Relaxed structures: Pm-3m NiAl(110) on I4/mmm Ba2ZnN2(001)

3 cells of NiAl(110) on 2 of Ba2ZnN2(001), with [1-10] along [010]; the film is strained by +2.6% and −3.3% in the plane and +1.2% along its normal. The learned potential PET-MAD placed the film on the substrate, for up to three pairs of terminations. DFT then relaxed up to 6 Å on each side of the interface, with the rest of the substrate held and the rest of the film rigid, and the same atoms of each slab alone.

The interface (18 Al, 16 Ba, 16 N, 18 Ni and 8 Zn atoms), relaxed in r2SCAN+rVV10:
76
Lattice="4.1458 0 0 0 8.2916 0 0 0 50.4" pbc="T T F"
Ba 0.011 4.144 6.568
Ba 0.011 8.29 6.568
N 2.083 2.071 6.955
N 2.083 6.216 6.955
Zn 2.076 2.073 8.761
Zn 2.076 6.219 8.761
N 2.069 2.079 10.578
N 2.069 6.224 10.578
Ba 4.143 4.145 10.719
Ba 4.143 8.291 10.719
Ba 2.073 2.073 13.152
Ba 2.073 6.219 13.152
N 0 0 13.334
N 0 4.146 13.334
Zn 0 0 15.158
Zn 0 4.146 15.158
N 0 0 16.983
N 0 4.146 16.983
Ba 2.073 2.073 17.164
Ba 2.073 6.219 17.164
Ba 0 0 19.609
Ba 0 4.146 19.609
N 2.073 2.073 19.791
N 2.073 6.219 19.791
Zn 2.073 2.073 21.615
Zn 2.073 6.219 21.615
N 2.073 2.073 23.44
N 2.073 6.219 23.44
Ba 0 0 23.621
Ba 0 4.146 23.621
Ba 2.065 2.046 26.135
Ba 2.076 6.19 26.135
N 4.087 0.108 26.171
N 0.044 4.251 26.179
Zn 4.015 4.016 27.98
Zn 0.117 8.16 27.97
N 0.524 7.708 29.646
N 3.599 3.57 29.659
Ba 1.542 2.04 30.369
Ba 2.573 6.183 30.367
Al 4.016 3.578 33.512
Al 4.016 0.803 33.557
Al 4.04 6.339 33.618
Ni 1.941 2.193 33.688
Ni 1.954 4.952 33.682
Ni 1.956 7.72 33.69
Al 1.949 3.573 35.648
Al 1.952 0.81 35.651
Ni 4.023 2.196 35.651
Ni 4.022 4.94 35.662
Al 1.953 6.335 35.653
Ni 4.028 7.727 35.669
Al 4.021 0.812 37.697
Ni 1.947 2.191 37.689
Al 4.021 3.57 37.698
Ni 1.95 4.953 37.688
Al 4.022 6.335 37.695
Ni 1.949 7.719 37.688
Al 1.946 0.809 39.73
Ni 4.018 2.191 39.74
Al 1.946 3.573 39.73
Ni 4.018 4.955 39.74
Al 1.946 6.337 39.73
Ni 4.018 7.718 39.74
Ni 1.951 2.19 41.734
Ni 1.951 4.954 41.734
Ni 1.951 7.718 41.734
Al 4.024 0.809 41.785
Al 4.024 3.573 41.785
Al 4.024 6.337 41.785
Ni 4.023 2.191 43.74
Ni 4.023 4.955 43.74
Ni 4.023 7.719 43.74
Al 1.95 0.81 43.866
Al 1.95 3.574 43.866
Al 1.95 6.338 43.866

The strained slab of Pm-3m NiAl(110) alone (18 Al and 18 Ni atoms), relaxed in r2SCAN+rVV10:
36
Lattice="4.1458 0 0 0 8.2916 0 0 0 24" pbc="T T F"
Al 4.011 0.809 6.81
Al 4.011 3.573 6.81
Al 4.011 6.337 6.81
Ni 1.938 2.191 6.997
Ni 1.938 4.955 6.997
Ni 1.938 7.718 6.997
Al 1.939 0.809 8.941
Ni 4.011 2.191 8.933
Al 1.939 3.573 8.941
Ni 4.012 4.955 8.933
Al 1.939 6.336 8.941
Ni 4.012 7.718 8.933
Al 4.012 0.808 10.979
Ni 1.939 2.191 10.972
Al 4.012 3.572 10.979
Ni 1.939 4.954 10.972
Al 4.012 6.336 10.979
Ni 1.939 7.718 10.972
Al 1.942 0.808 13.015
Ni 4.014 2.19 13.025
Al 1.942 3.572 13.015
Ni 4.014 4.954 13.025
Al 1.942 6.336 13.015
Ni 4.014 7.718 13.025
Ni 1.947 2.19 15.019
Ni 1.947 4.954 15.019
Ni 1.947 7.718 15.019
Al 4.02 0.809 15.071
Al 4.02 3.572 15.071
Al 4.02 6.336 15.071
Ni 4.019 2.19 17.026
Ni 4.019 4.954 17.026
Ni 4.019 7.718 17.026
Al 1.946 0.81 17.151
Al 1.946 3.573 17.151
Al 1.946 6.337 17.151
